Relaxed point defects in TiO4Ba2 (I4/mmm)

Each is one defect in a periodic cell, named by the atoms that it adds and removes. Nearby atoms may have rearranged, and its site needn't be the most stable one. Unless it was free, the lattice is the bulk crystal's, which may come from another functional.

O in place of one Ti atom (Ba18O37Ti8, charge -6), loosely relaxed in r2SCAN+rVV10:
63
Lattice="-5.9872 -5.9872 -6.6435 -5.9872 5.9872 -6.6435 5.9872 -5.9872 -6.6435" pbc="T T T"
O -5.986 -5.423 -17.581
Ba -1.961 -5.945 -15.277
O -8.056 -3.91 -15.305
O -3.926 -3.91 -15.309
Ba -5.985 -2.004 -15.294
Ba -1.853 -10.072 -15.215
O -3.689 -7.99 -15.226
Ba -1.841 -1.859 -15.204
O -3.963 -5.936 -13.364
Ti -8.002 -3.953 -13.361
Ti -3.943 -3.951 -13.364
O -7.949 -1.974 -13.365
O -4.025 -1.976 -13.365
O -2.015 -3.981 -13.334
O -5.999 -3.925 -13.346
O 0.001 -2.156 -13.275
O -1.979 -7.912 -13.239
Ba -5.985 -5.985 -11.567
Ba -1.931 -10.009 -11.445
Ba -2.046 -5.971 -11.4
O 0 -4.308 -11.432
O -8.001 -3.932 -11.358
O -3.979 -3.932 -11.364
Ba -5.984 -1.985 -11.413
Ba -10.071 -1.835 -11.406
Ba -1.89 -1.838 -11.406
O -4.01 -7.95 -11.344
O 0.001 -7.839 -11.309
O -7.911 0.038 -11.323
O -4.06 0.037 -11.323
O 0.003 -2.028 -9.996
O -5.986 -5.967 -9.128
O -5.985 -1.947 -8.758
O -5.986 2.031 -8.764
O -1.974 -5.982 -8.722
O 1.976 -5.981 -8.72
Ba 0.001 -3.996 -8.696
Ba -4.132 -4.084 -8.574
O -2.287 -2.005 -8.586
Ba -4.017 0.04 -8.635
Ba 0.003 -0.012 -8.601
Ba -4.138 4.126 -8.56
O 0.006 -2.014 -6.756
O -5.987 0.014 -6.84
O -3.81 -5.952 -6.688
Ti -1.997 -5.987 -6.707
O 0.003 -5.994 -6.691
Ti 2.001 -5.988 -6.705
O 3.812 -5.953 -6.687
O -1.973 -3.955 -6.708
O 1.977 -3.957 -6.706
O -5.985 -3.758 -6.733
Ti -5.992 -1.962 -6.658
Ti -2.04 -2.03 -6.741
Ti 2.03 -2.03 -6.741
O -2.02 0.049 -6.72
O -3.981 2.002 -6.689
O -4.002 -1.924 -6.595
Ti -5.968 2.008 -6.633
Ba -4.056 -4.023 -4.802
Ba -0.001 -3.945 -4.784
Ba -3.937 0.015 -4.755
O -1.974 -1.964 -4.701

O in place of one Ti atom (Ba18O37Ti8, charge -1, atomic moments summing to 0.9 μB), loosely relaxed in r2SCAN+rVV10:
63
Lattice="-5.9872 -5.9872 -6.6435 -5.9872 5.9872 -6.6435 5.9872 -5.9872 -6.6435" pbc="T T T"
Ba -2.043 -9.821 -15.251
Ba -2.056 -2.163 -15.251
Ba -2.007 -5.996 -15.227
O -7.995 -3.963 -15.243
O -4.005 -4.008 -15.235
Ba -6.008 -2.049 -15.236
O -2.039 -7.919 -13.269
O -2.03 -4.052 -13.267
O -0.016 -2.204 -13.299
O -7.962 -2.006 -13.273
O -3.939 -1.975 -13.294
Ti -8.047 -0.025 -13.297
O -5.919 -0.007 -13.293
Ti -3.965 -7.999 -13.235
O -4.018 -5.986 -13.225
O -5.979 -3.971 -13.243
Ti -3.977 -4.022 -13.235
Ba -1.869 -10.063 -11.393
Ba -1.881 -1.93 -11.382
O -3.827 0.005 -11.399
O 0.008 -7.931 -11.279
Ba -1.981 -5.997 -11.318
O -7.977 -3.968 -11.28
O -4.009 -3.986 -11.264
O 0.005 -4.047 -11.275
Ba -5.981 -1.995 -11.342
O -7.937 -0.004 -11.308
O -0.04 -0.002 -10.902
O -5.977 -1.924 -8.675
O -5.978 1.934 -8.668
O -1.916 -5.996 -8.638
O 2.052 -5.986 -8.618
Ba -0.02 -3.962 -8.587
O -2.012 -2.039 -8.601
O 1.976 -1.99 -8.588
Ba -3.951 -0.009 -8.586
Ba -4.015 -3.985 -8.517
Ba -0.013 -0.011 -8.466
Ba -4.012 3.955 -8.518
O 4.26 -5.967 -6.903
O -3.848 -5.996 -6.72
Ti 1.873 -6.004 -6.697
O 2.047 -4.01 -6.652
O -6.013 -3.77 -6.687
O -5.986 0.016 -6.656
O -1.98 -3.989 -6.632
Ti -5.958 -1.977 -6.636
O -3.967 -1.962 -6.633
Ti -2.007 -2.043 -6.611
O -0.004 -2.018 -6.6
O -1.992 0.004 -6.602
Ti -5.979 1.95 -6.636
O -3.966 1.965 -6.628
Ti -2.015 2.005 -6.608
Ba -4.141 -4.132 -4.771
Ba -0.034 -0.012 -4.765
Ba -4.146 4.112 -4.765
Ba 0.003 -4.004 -4.702
Ba -3.989 -0.007 -4.686
O -2.001 -2.027 -4.639
O 1.969 -2.004 -4.62
O -0.273 -0.002 -2.085
O -0.405 -0.089 -0.659

O in place of one Ti atom (Ba18O37Ti8, charge -3, atomic moments summing to 0.9 μB), loosely relaxed in r2SCAN+rVV10:
63
Lattice="-5.9872 -5.9872 -6.6435 -5.9872 5.9872 -6.6435 5.9872 -5.9872 -6.6435" pbc="T T T"
O -5.98 -5.971 -18.814
Ba -2.006 -5.986 -15.259
O -7.972 -3.995 -15.288
O -3.999 -3.995 -15.288
Ba -1.866 -10.106 -15.202
Ba -5.985 -1.992 -15.247
Ba -10.106 -1.86 -15.197
Ba -1.865 -1.86 -15.198
Ba -5.985 -5.981 -15.012
Ti -3.953 -8.002 -13.317
O -2.016 -7.96 -13.322
O -3.964 -6.006 -13.293
O -5.987 -3.964 -13.288
O -2.017 -4.022 -13.32
Ti -8.015 -3.937 -13.316
Ti -3.954 -3.937 -13.315
O -7.973 -2.018 -13.315
O -3.998 -2.018 -13.316
O -9.806 -0.002 -13.269
O -2.162 -0.002 -13.267
Ba -5.986 -5.984 -11.478
Ba -1.944 -9.99 -11.429
Ba -1.986 -5.987 -11.375
Ba -5.985 -1.993 -11.37
Ba -1.949 -1.98 -11.427
O 0.002 -7.949 -11.291
O -3.949 -3.958 -11.334
O 0.002 -4.03 -11.29
O -7.943 -0.004 -11.291
O -4.027 -0.004 -11.291
O -0.003 -0.023 -10.787
O -1.957 -5.99 -8.664
O 1.963 -5.99 -8.663
O -5.986 -1.919 -8.701
O -5.986 1.926 -8.695
Ba -4.118 -4.119 -8.557
Ba 0.002 -3.985 -8.605
O -1.989 -2.007 -8.648
O 1.991 -2.005 -8.648
Ba -3.978 0.002 -8.617
Ti -1.997 -5.964 -6.66
O 0.003 -5.992 -6.653
Ti 2.004 -5.965 -6.66
O -1.983 -3.987 -6.671
O 1.987 -3.987 -6.671
O -5.987 -3.769 -6.717
Ti -5.984 -1.984 -6.703
O -3.97 -1.973 -6.679
Ti -2.029 -2.014 -6.674
O -5.987 0 -6.662
O -2.02 -0.02 -6.651
Ti -5.985 1.986 -6.701
O -3.968 1.966 -6.677
O -5.986 3.771 -6.702
O 0 -2.028 -6.647
Ba -4.04 -4.004 -4.786
Ba -4.034 4.007 -4.784
Ba 0.002 -3.982 -4.725
O -2.04 -2.046 -4.69
O 2.041 -2.045 -4.689
Ba -3.996 0 -4.731
O -2.034 2.028 -4.691
O -0.001 -0.002 -2.418

O in place of one Ti atom (Ba18O37Ti8, charge -5, atomic moments summing to 0.9 μB), relaxed in r2SCAN+rVV10:
63
Lattice="-5.9872 -5.9872 -6.6435 -5.9872 5.9872 -6.6435 5.9872 -5.9872 -6.6435" pbc="T T T"
O -5.986 -5.759 -17.633
Ba -1.965 -5.958 -15.271
O -8.004 -3.935 -15.325
O -3.977 -3.936 -15.325
Ba -5.984 -1.964 -15.283
Ba -1.849 -10.08 -15.216
O -3.711 -8.012 -15.23
Ba -10.113 -1.857 -15.221
Ba -1.853 -1.855 -15.222
Ba -5.984 -5.913 -15.147
Ti -3.945 -8.008 -13.373
O -3.954 -5.94 -13.351
O -2.019 -3.98 -13.353
Ti -8.001 -3.937 -13.35
Ti -3.947 -3.937 -13.351
O -7.943 -1.965 -13.381
O -4.03 -1.967 -13.38
O -5.997 -3.905 -13.318
O -1.975 -7.93 -13.237
Ba -5.984 -5.98 -11.558
Ba -10.014 -1.86 -11.461
Ba -1.951 -1.861 -11.461
Ba -1.927 -10.034 -11.446
Ba -2.025 -5.972 -11.402
O -0.001 -4.228 -11.406
O -8.005 -3.928 -11.368
O -3.976 -3.928 -11.371
Ba -5.984 -1.968 -11.407
O -3.986 -7.973 -11.337
O 0.002 -7.893 -11.284
O -7.916 0.036 -11.32
O -4.055 0.035 -11.32
O 0.004 -1.809 -10.051
O -5.986 -5.984 -9.135
O -5.987 2.002 -8.75
O -1.95 -5.938 -8.725
O 1.954 -5.94 -8.725
Ba 0.001 -3.908 -8.703
O -5.984 -1.974 -8.728
Ba -4.137 -4.094 -8.573
O -2.269 -2.026 -8.588
Ba -4.016 0.029 -8.628
O 0.006 -1.99 -6.761
O -5.987 0 -6.784
Ti -1.99 -5.964 -6.718
O 0.002 -5.954 -6.704
Ti 1.993 -5.964 -6.718
O 3.808 -5.951 -6.694
O -3.805 -5.95 -6.695
O 1.978 -3.95 -6.69
O -1.974 -3.949 -6.69
O -5.984 -3.799 -6.673
Ti -5.989 -1.981 -6.653
Ti -2.047 -2.02 -6.729
O -2.03 0.047 -6.707
Ti -5.971 2.017 -6.654
O -3.975 2.005 -6.709
O -5.988 3.828 -6.66
O -4.006 -1.941 -6.593
Ba -4.058 -4.047 -4.803
Ba 0.001 -3.944 -4.775
Ba -3.956 0.016 -4.757
O -1.996 -1.986 -4.694

O in place of one Ti atom (Ba18O37Ti8, charge +1, atomic moments summing to 0.8 μB), loosely relaxed in r2SCAN+rVV10:
63
Lattice="-5.9872 -5.9872 -6.6435 -5.9872 5.9872 -6.6435 5.9872 -5.9872 -6.6435" pbc="T T T"
O -3.987 -7.983 -15.265
Ba -2.03 -6.016 -15.251
O -7.986 -3.985 -15.264
O -4.029 -4.028 -15.265
Ba -2.113 -2.112 -15.304
Ba -1.965 -9.958 -15.227
Ba -9.953 -1.979 -15.225
Ba -6.011 -2.039 -15.247
O -0.369 -0.378 -13.603
O -0.027 -9.832 -13.272
O -2.013 -7.917 -13.291
O -4.005 -5.978 -13.27
O -5.993 -3.998 -13.269
Ti -4.006 -4.035 -13.276
O -2.001 -3.971 -13.297
O -7.929 -2.006 -13.288
O -4 -1.99 -13.297
O -0.111 -1.688 -13.296
O -1.698 -0.114 -13.31
O -9.831 -0.028 -13.278
Ti -8.036 -0.026 -13.285
Ti -4.134 -0.034 -13.31
Ba -1.958 -9.966 -11.364
O -0.004 -3.844 -11.382
Ba -9.963 -1.971 -11.369
O -3.832 0.011 -11.386
O -3.972 -7.996 -11.309
O 0.01 -7.897 -11.299
Ba -2.018 -6.004 -11.328
O -7.998 -3.973 -11.303
O -4.012 -4.01 -11.295
Ba -2.075 -2.074 -11.302
Ba -6 -2.029 -11.33
O -7.895 0.012 -11.298
O -0.035 -0.042 -10.927
O -1.919 -5.978 -8.632
O 2.108 -5.98 -8.588
Ba -0.01 -3.958 -8.603
O -2.017 -2.012 -8.618
O -5.978 -1.93 -8.633
Ba -3.951 -0.014 -8.604
O -5.995 2.104 -8.591
Ba -4.063 -4.076 -8.52
Ba -0.016 -0.029 -8.456
O -1.979 -3.978 -6.653
O 2.061 -4.01 -6.661
O -3.985 -1.959 -6.652
O -5.979 0.06 -6.655
Ti -6.002 1.845 -6.668
O -4.029 2.082 -6.658
O 0.06 -5.97 -6.647
Ti -5.972 -2.058 -6.642
Ti -2.025 -2.053 -6.645
O 0.002 -2.004 -6.628
Ti 2.034 -2.034 -6.643
O -2.026 0.025 -6.63
Ti -2.002 1.998 -6.638
Ba -4.039 -4.052 -4.764
Ba -0.019 -0.032 -4.754
Ba 0.003 -3.969 -4.696
O -2.029 -2.022 -4.673
Ba -3.965 -0.002 -4.694
O -0.144 -0.149 -2.197

Ba in place of one O atom (Ba19O35Ti9, charge +4), loosely relaxed in r2SCAN+rVV10:
63
Lattice="-5.9872 -5.9872 -6.6435 -5.9872 5.9872 -6.6435 5.9872 -5.9872 -6.6435" pbc="T T T"
Ba -1.975 -5.988 -15.257
O -4.035 -4.013 -15.287
Ba -2.027 -9.918 -15.23
Ba -2.026 -2.056 -15.232
Ba -9.931 -2.023 -15.191
Ba -5.958 -1.967 -15.212
Ba -5.973 -5.989 -14.899
Ti -4.045 -4.018 -13.377
O -2.001 -7.923 -13.325
Ti -0.004 -7.949 -13.29
O -3.979 -5.987 -13.335
O -2.001 -4.052 -13.325
O -5.99 -3.964 -13.287
Ti -0.005 -4.028 -13.29
O -7.965 -2.001 -13.312
O -3.968 -2.023 -13.251
Ti -7.895 -0.001 -13.271
Ti -3.888 -0.001 -13.279
O -10.047 0 -13.219
O -5.924 -0.001 -13.181
O -0.041 -10.123 -13.142
O -0.039 -1.853 -13.148
Ba -2.017 -5.988 -11.37
Ba -9.888 -2.07 -11.371
O -0.001 -8.003 -11.336
O -4.111 -7.829 -11.313
O -4.11 -4.144 -11.315
O -8.007 -3.952 -11.341
O 0.001 -3.973 -11.336
Ba -5.997 -2.031 -11.342
O -7.999 -0.002 -11.329
O -3.503 -0.001 -11.282
Ba -2.31 -9.376 -11.241
Ba -2.303 -2.593 -11.241
Ba -0.951 -0.01 -11.102
O -5.865 -5.987 -8.831
O -1.927 -1.913 -8.678
O -1.926 1.911 -8.681
O -1.989 -5.988 -8.58
Ba 0.029 -4.02 -8.57
O -5.972 -2.084 -8.576
O 1.952 -1.974 -8.641
Ba -3.982 -0.001 -8.588
O -5.971 2.083 -8.575
O 2.046 -5.988 -8.544
Ba -3.944 -3.966 -8.546
Ti -5.895 -5.988 -7.08
O 4.092 -5.988 -6.77
O -1.977 -3.989 -6.669
O -3.984 -2.017 -6.665
Ti 1.943 -1.972 -6.73
O -3.984 2.015 -6.666
O 2.019 -3.965 -6.607
Ti -2.024 -2.004 -6.639
O -0.003 -2.025 -6.643
O -5.961 0 -6.649
O -2.034 -0.001 -6.612
Ti -2.025 2.001 -6.641
Ba -0.009 -3.959 -4.697
Ba -3.895 -3.916 -4.729
O -2.018 -2.037 -4.696
Ba -3.989 -0.002 -4.686
Ba -0.043 -0.001 -4.739

Ti in place of one O atom (Ba18O35Ti10, charge +2), loosely relaxed in r2SCAN+rVV10:
63
Lattice="-5.9872 -5.9872 -6.6435 -5.9872 5.9872 -6.6435 5.9872 -5.9872 -6.6435" pbc="T T T"
O -7.972 -3.979 -15.269
O -3.965 -4.004 -15.265
Ba -2.162 -1.996 -15.317
O -3.995 -7.972 -15.162
Ba -1.995 -5.951 -15.159
Ba -9.968 -1.972 -15.249
Ba -5.998 -1.985 -15.244
Ba -1.994 -9.955 -15.145
O -3.995 -5.968 -13.264
O -5.961 -3.99 -13.332
Ti -4.06 -4.019 -13.314
O -7.89 -1.988 -13.256
O -4.036 -1.962 -13.324
Ti -7.923 -0.023 -13.268
O -0.027 -9.939 -13.232
Ti -0.007 -7.966 -13.233
O -2.007 -7.949 -13.236
O 0.014 -5.88 -13.162
O -1.962 -3.979 -13.231
O -10.132 -0.256 -13.015
Ti 0.725 -1.521 -12.137
Ba -5.861 -2 -11.361
O -3.962 -7.98 -11.277
O -0.02 -7.947 -11.289
Ba -2.048 -5.974 -11.323
O -7.819 -4.128 -11.295
O -3.991 -3.971 -11.317
O 0.196 -3.275 -11.344
Ba -2.22 -1.978 -11.337
O -4.048 0.038 -11.319
O -7.929 0.052 -11.29
Ba -9.133 -2.184 -10.876
O -5.95 -5.9 -8.76
O -2.114 -5.975 -8.565
O 1.962 -5.912 -8.628
Ba -4.003 -3.965 -8.58
Ba -0.03 -3.905 -8.625
O -2.062 -2 -8.618
O -6.031 -1.938 -8.584
Ba -4.016 -0.005 -8.575
O -5.974 1.945 -8.619
Ba -0.004 -0.057 -8.549
O -6.216 4.035 -7.01
Ti 5.75 -5.84 -6.89
Ti -6.044 1.998 -6.753
O -0.043 -5.932 -6.669
Ti 1.927 -5.942 -6.668
O -2.039 0.018 -6.684
Ti -2.009 1.966 -6.711
O 3.9 -5.912 -6.631
O -2.086 -4.005 -6.636
O 1.956 -3.961 -6.622
O -4.038 -1.963 -6.63
Ti -2.036 -2.019 -6.639
O -0.046 -2.01 -6.638
Ti 1.986 -2.001 -6.597
O -3.954 2.133 -6.601
Ba -4.002 -4.018 -4.707
Ba -0.035 -3.966 -4.69
Ba 3.925 -3.956 -4.665
O -2.071 -1.982 -4.689
Ba -3.973 0.044 -4.713
Ba -0.011 -0.019 -4.737

Ti in place of one O atom (Ba18O35Ti10, charge +4, atomic moments summing to 1.5 μB), loosely relaxed in r2SCAN+rVV10:
63
Lattice="-5.9872 -5.9872 -6.6435 -5.9872 5.9872 -6.6435 5.9872 -5.9872 -6.6435" pbc="T T T"
Ba -1.994 -9.796 -15.341
O -4.02 -7.942 -15.271
Ba -1.979 -6.004 -15.256
O -7.934 -3.94 -15.267
Ba -1.968 -2.079 -15.289
O -3.94 -3.935 -15.224
Ba -9.894 -2.024 -15.248
Ba -5.977 -2.013 -15.229
O -1.977 -7.965 -13.325
Ti -4.007 -7.939 -13.313
O -3.98 -5.963 -13.307
Ti -3.958 -4.071 -13.286
Ti -7.966 -3.988 -13.277
O -5.924 -3.906 -13.301
O -7.961 -1.925 -13.302
Ti -7.967 -0.026 -13.251
O -1.931 -4.062 -13.216
O -3.717 -1.895 -13.188
O -10.069 -0.031 -13.191
O -5.975 0.02 -13.25
O -0.488 -1.608 -12.798
Ti -2.355 -0.899 -12.265
Ba -5.976 -5.956 -11.358
Ba -5.911 -1.987 -11.362
Ba -2.015 -9.775 -11.315
O -3.964 -7.976 -11.327
O 0.019 -7.97 -11.327
Ba -1.981 -6.17 -11.348
O 0.187 -4.116 -11.316
O -4.039 -4.04 -11.305
O -7.948 -3.889 -11.339
O -7.983 0.028 -11.315
O -3.673 -0.02 -11.271
Ba -1.857 -2.969 -10.772
O 1.974 -5.968 -8.69
O -2.019 -5.887 -8.591
O -5.929 -2.027 -8.605
Ba -3.887 -0.016 -8.581
Ba -3.987 -3.981 -8.502
Ba 0.024 -3.965 -8.482
O -1.965 -1.953 -8.505
Ba -0.044 0.022 -8.525
O -5.963 2.141 -8.538
Ti -5.929 -5.901 -6.874
Ti 1.873 -5.796 -6.881
O 4.008 -5.565 -6.808
O 1.916 -3.922 -6.66
Ti -5.934 -2.029 -6.653
O -5.933 -0.015 -6.704
O -3.983 2.099 -6.666
O -5.915 -4.002 -6.574
O -1.987 -3.96 -6.593
O -3.967 -1.977 -6.61
Ti -1.974 -2.024 -6.58
O 0.011 -1.938 -6.606
O -1.97 0.076 -6.613
Ti -5.959 1.806 -6.649
Ba -3.913 -3.93 -4.671
Ba 0.012 -3.949 -4.654
Ba -3.932 -0.008 -4.707
Ba -3.972 3.95 -4.717
O -1.968 -2.008 -4.622
O 0.036 -0.067 -2.019

Ti in place of one O atom (Ba18O35Ti10, charge +6), loosely relaxed in r2SCAN+rVV10:
63
Lattice="-5.9872 -5.9872 -6.6435 -5.9872 5.9872 -6.6435 5.9872 -5.9872 -6.6435" pbc="T T T"
Ti -5.761 -6.137 -19.631
O -7.975 -3.937 -15.257
O -4.152 -7.813 -15.228
Ba -5.963 -5.889 -15.19
Ba -2.015 -5.925 -15.238
O -3.888 -3.96 -15.216
Ba -9.891 -1.977 -15.243
Ba -5.939 -1.988 -15.232
Ba -1.975 -1.901 -15.231
O -1.979 -8.06 -13.309
Ti -7.961 -3.981 -13.298
O -1.906 -4.01 -13.27
O -5.925 -3.943 -13.289
Ti -3.932 -3.9 -13.285
O -7.913 -1.959 -13.259
O -3.853 -1.936 -13.278
O -0.022 -1.933 -13.273
Ti -4.016 -7.868 -13.193
Ti -0.185 -7.908 -13.203
O -3.928 -5.977 -13.237
O -9.91 -0.054 -13.196
Ti -7.911 -0.068 -13.205
O -5.935 0.019 -13.219
O 0.113 -7.985 -11.419
Ba -5.946 -5.843 -11.37
Ba -9.905 -2.018 -11.373
O -3.788 0.038 -11.385
O -3.944 -7.952 -11.314
Ba -1.98 -5.914 -11.314
O -7.944 -3.956 -11.342
O -3.898 -3.956 -11.316
O 0.057 -4.006 -11.328
Ba -5.924 -2.037 -11.323
Ba -1.994 -2.016 -11.305
O -7.904 -0.006 -11.285
O -0.009 0.007 -11.236
Ba 3.132 -3.769 -8.948
O -5.646 -5.708 -8.746
Ba -3.547 -4.023 -8.69
O -6.197 -2.569 -8.65
Ba -3.887 0.14 -8.669
O -1.901 -5.987 -8.554
O 1.994 -5.985 -8.586
O -5.963 2.051 -8.582
Ba -0.101 -3.969 -8.543
O -2.157 -1.895 -8.461
Ti -6.441 -4.309 -8.016
O 4.398 -5.427 -6.991
O -5.838 -0.135 -6.807
Ti -5.961 2.024 -6.676
O -3.973 2.049 -6.652
Ti 1.89 -5.912 -6.635
O 1.922 -3.951 -6.645
O -5.463 -3.886 -6.571
O -1.972 -3.902 -6.579
Ti -1.783 -1.944 -6.571
O -2.032 0.039 -6.624
O 0.022 -1.923 -6.546
Ba 3.963 -3.966 -4.663
O -2.193 -1.919 -4.721
Ba -3.998 0.051 -4.72
Ba -3.812 -4.012 -4.553
Ba 0.03 -3.968 -4.638

Ti in place of one O atom (Ba18O35Ti10, charge -2), loosely relaxed in r2SCAN+rVV10:
63
Lattice="-5.9872 -5.9872 -6.6435 -5.9872 5.9872 -6.6435 5.9872 -5.9872 -6.6435" pbc="T T T"
Ti -5.984 -5.987 -17.754
Ba -2.013 -5.988 -15.252
Ba -5.985 -2.021 -15.251
Ba -1.992 -9.979 -15.227
O -3.958 -8.007 -15.222
O -3.957 -3.969 -15.222
Ba -1.991 -1.998 -15.23
Ba -5.986 -5.985 -14.966
O -1.989 -7.98 -13.294
Ti -3.967 -3.969 -13.286
O -1.991 -3.997 -13.295
O -7.979 -1.993 -13.305
O -3.994 -1.995 -13.305
O -3.959 -5.99 -13.238
O -5.987 -3.964 -13.235
Ba -1.97 -5.99 -11.378
Ba -5.986 -1.966 -11.382
O 0.003 -7.954 -11.315
O -8.005 -3.968 -11.281
O -3.968 -3.966 -11.28
O 0.002 -4.025 -11.316
Ba -9.916 -2.044 -11.323
Ba -2.055 -2.048 -11.324
O -7.944 0.001 -11.327
O -4.028 -0.002 -11.326
O -1.956 -5.989 -8.696
O 1.963 -5.988 -8.696
O -5.985 -1.972 -8.685
O -5.985 1.967 -8.686
Ba -3.994 -3.997 -8.584
Ba 0.001 -3.968 -8.608
O -2.027 -2.021 -8.58
Ba -3.972 -0.001 -8.606
O -2.027 2.018 -8.579
Ba -3.995 3.993 -8.585
Ti -5.985 -5.988 -6.75
O -3.934 -5.989 -6.73
Ti -2.008 -5.987 -6.684
O 0.002 -5.989 -6.709
Ti 2.013 -5.989 -6.682
O 3.938 -5.99 -6.731
O -1.991 -3.996 -6.661
O 1.994 -3.997 -6.661
O -5.985 -3.944 -6.688
Ti -5.985 -2.009 -6.661
O -3.993 -1.993 -6.65
O -5.986 0.001 -6.686
Ti -5.987 2.007 -6.662
O -5.986 3.945 -6.693
Ti -2.018 -2.02 -6.643
O 0.002 -2.026 -6.594
Ti 2.022 -2.021 -6.642
O -2.026 -0.001 -6.593
O -3.994 1.992 -6.65
Ti -2.019 2.019 -6.642
Ba 0.001 -4.023 -4.737
Ba -3.926 -3.944 -4.676
Ba 3.93 -3.944 -4.68
Ba -4.016 -0.004 -4.733
Ba 0.004 -0.003 -4.726
O -2.017 -2.024 -4.639
O 2.02 -2.026 -4.637
O -0.001 0.001 -2.136

Ti in place of one O atom (Ba18O35Ti10, charge +3, atomic moments summing to 0.7 μB), loosely relaxed in r2SCAN+rVV10:
63
Lattice="-5.9872 -5.9872 -6.6435 -5.9872 5.9872 -6.6435 5.9872 -5.9872 -6.6435" pbc="T T T"
O -7.979 -3.984 -15.269
O -3.961 -4.012 -15.267
Ba -5.999 -1.993 -15.25
Ba -2.15 -1.997 -15.314
Ba -2.021 -9.934 -15.162
O -3.997 -7.962 -15.182
Ba -2.003 -5.957 -15.163
Ba -9.961 -1.968 -15.226
O -4 -5.974 -13.271
O -5.958 -3.989 -13.34
Ti -4.062 -4.023 -13.321
O -7.891 -1.976 -13.266
O -4.029 -1.954 -13.339
Ti -7.89 -0.008 -13.27
O -0.014 -9.964 -13.227
O -2.006 -7.955 -13.245
Ti 0 -7.935 -13.233
O 0.011 -5.897 -13.172
O -1.951 -3.993 -13.226
O -10.214 -0.288 -12.906
Ti 0.651 -1.573 -12.042
Ba -5.851 -2.003 -11.364
O -3.969 -7.976 -11.282
O -0.018 -7.957 -11.305
Ba -2.066 -5.981 -11.317
O -7.811 -4.128 -11.304
O -3.998 -3.978 -11.326
O 0.189 -3.3 -11.295
Ba -2.265 -1.993 -11.336
O -4.037 0.039 -11.339
O -7.915 0.064 -11.303
Ba -9.095 -2.17 -10.918
O -5.946 -5.912 -8.741
O 1.967 -5.912 -8.631
Ba -3.995 -3.94 -8.59
Ba -0.027 -3.897 -8.611
O -6.044 -1.951 -8.58
O -2.055 -1.992 -8.625
Ba -4.006 -0.009 -8.588
O -5.978 1.952 -8.609
O -2.146 -5.967 -8.547
Ba -0.011 -0.056 -8.542
O -6.214 4.036 -6.959
Ti -6.043 1.972 -6.768
O -0.033 -5.936 -6.688
Ti 1.934 -5.938 -6.686
O 3.928 -5.905 -6.657
O -2.03 0.012 -6.69
Ti -2.01 1.963 -6.718
O -2.082 -4 -6.64
O 1.958 -3.961 -6.635
O -4.042 -1.967 -6.64
Ti -2.024 -2.005 -6.642
O -0.041 -2.004 -6.638
Ti 1.988 -1.99 -6.602
O -3.958 2.114 -6.589
Ba -3.973 -3.985 -4.703
Ba -0.021 -3.959 -4.696
Ba 3.906 -3.934 -4.674
O -2.067 -1.978 -4.694
Ba -3.957 0.042 -4.71
Ba -0.007 -0.012 -4.737
Ti -0.219 0.181 -0.269

Ti in place of one O atom (Ba18O35Ti10, charge +5, atomic moments summing to 0.9 μB), loosely relaxed in r2SCAN+rVV10:
63
Lattice="-5.9872 -5.9872 -6.6435 -5.9872 5.9872 -6.6435 5.9872 -5.9872 -6.6435" pbc="T T T"
Ba -1.999 -2.04 -15.466
Ba -1.991 -9.848 -15.332
Ba -1.987 -6.013 -15.288
O -7.939 -3.98 -15.288
O -3.869 -4.014 -15.257
Ba -9.879 -2.015 -15.278
Ba -6.023 -2.02 -15.283
O -3.991 -7.968 -15.243
O -3.994 -1.915 -13.439
O -1.974 -7.998 -13.317
Ti -3.957 -7.937 -13.285
O -0.084 -5.955 -13.331
O -3.868 -5.933 -13.29
O -5.907 -3.96 -13.349
Ti -4.023 -4.005 -13.328
O -7.943 -1.925 -13.327
Ti -7.944 -0.027 -13.267
O 0 -10.035 -13.202
O -10.054 -0.039 -13.199
O -5.97 0.061 -13.214
O -1.836 -3.392 -13.129
Ti -2.385 -1.31 -12.511
O -0.446 -1.03 -11.971
Ba -5.96 -5.945 -11.361
O -4.012 -3.994 -11.353
O -7.918 -3.899 -11.362
Ba -5.926 -1.995 -11.374
O -3.919 -8.009 -11.321
O -0.017 -8.013 -11.348
Ba -1.988 -6.18 -11.322
O 0.209 -4.065 -11.343
Ba -9.911 -2.016 -11.328
O -7.972 0.058 -11.329
O -3.366 -0.48 -11.229
Ba -1.85 -3.022 -10.555
O 1.901 -5.916 -8.76
O -1.998 -5.848 -8.6
O -5.954 -2.042 -8.596
Ba -3.926 -0.017 -8.589
Ba -0.015 0.003 -8.57
Ba -4.059 -4.007 -8.469
O -1.969 -1.815 -8.48
O -6 2.168 -8.526
Ba 0.103 -3.949 -8.419
Ti 1.891 -5.875 -6.954
O 3.958 -5.846 -6.963
Ti -5.926 -5.885 -6.784
Ti -2.004 1.987 -6.657
O -4.006 2.115 -6.681
O 1.986 -3.982 -6.597
O -2.003 -3.923 -6.629
Ti -5.973 -1.994 -6.648
O -4.014 -1.959 -6.625
Ti -1.976 -2.004 -6.605
O 0.038 -1.914 -6.598
O -1.989 0.092 -6.606
Ti -5.962 1.86 -6.629
Ba 3.959 -3.984 -4.727
Ba -3.92 -3.935 -4.701
Ba -0.003 -3.919 -4.682
O -1.98 -1.984 -4.673
Ba -3.956 0.012 -4.737
O 0.058 -0.197 -1.947
